Relaxed structures from a DFT study of these cases:
- the reaction Zn* + Cl* + HCOOH(g) → Zn(HCOO)* + HCl(g) at a top Zn atom (originally bonded to 4 Cl) on δ-ZnCl2(100)
- the reaction Zn(HCOO)* + Cl* → Zn vacancy + ZnCl(HCOO)(g) at a top Zn atom (originally bonded to 4 Cl) on δ-ZnCl2(100)
- the reaction Zn* + 2 Cl* → Zn vacancy + ZnCl2(g) at a top Zn atom (originally bonded to 4 Cl) on δ-ZnCl2(100)
- the reaction Zn* + 2 Cl* + HCOOH(g) → Zn vacancy + ZnCl(HCOO)(g) + HCl(g) at a top Zn atom (originally bonded to 4 Cl) on δ-ZnCl2(100)
- the vacancy left by removing a top Zn atom (originally bonded to 4 Cl) and 2 Cl on δ-ZnCl2(100)
- the etch reaction ZnCl2(s) + HCOOH(g) → ZnCl(HCOO)(g) + HCl(g) of bulk ZnCl2 (Pna21)
- a top Zn atom (originally bonded to 4 Cl) carrying 1 HCOO (the surface has 1 Cl fewer) on δ-ZnCl2(100)

They can include metastable forms and reference structures, such as a clean host or a free molecule. Learned potentials proposed many of the starting structures, and made any amorphous part.

A molecule (1 C, 1 Cl, 1 H, 2 O and 1 Zn atoms), relaxed in r2SCAN+rVV10:
6
pbc="F F F"
Zn 0.65 0.966 0.131
Cl 1.793 2.673 0.372
O 0.198 -0.615 -1.024
C -0.633 -0.942 -0.13
O -0.769 -0.235 0.908
H -1.238 -1.846 -0.256
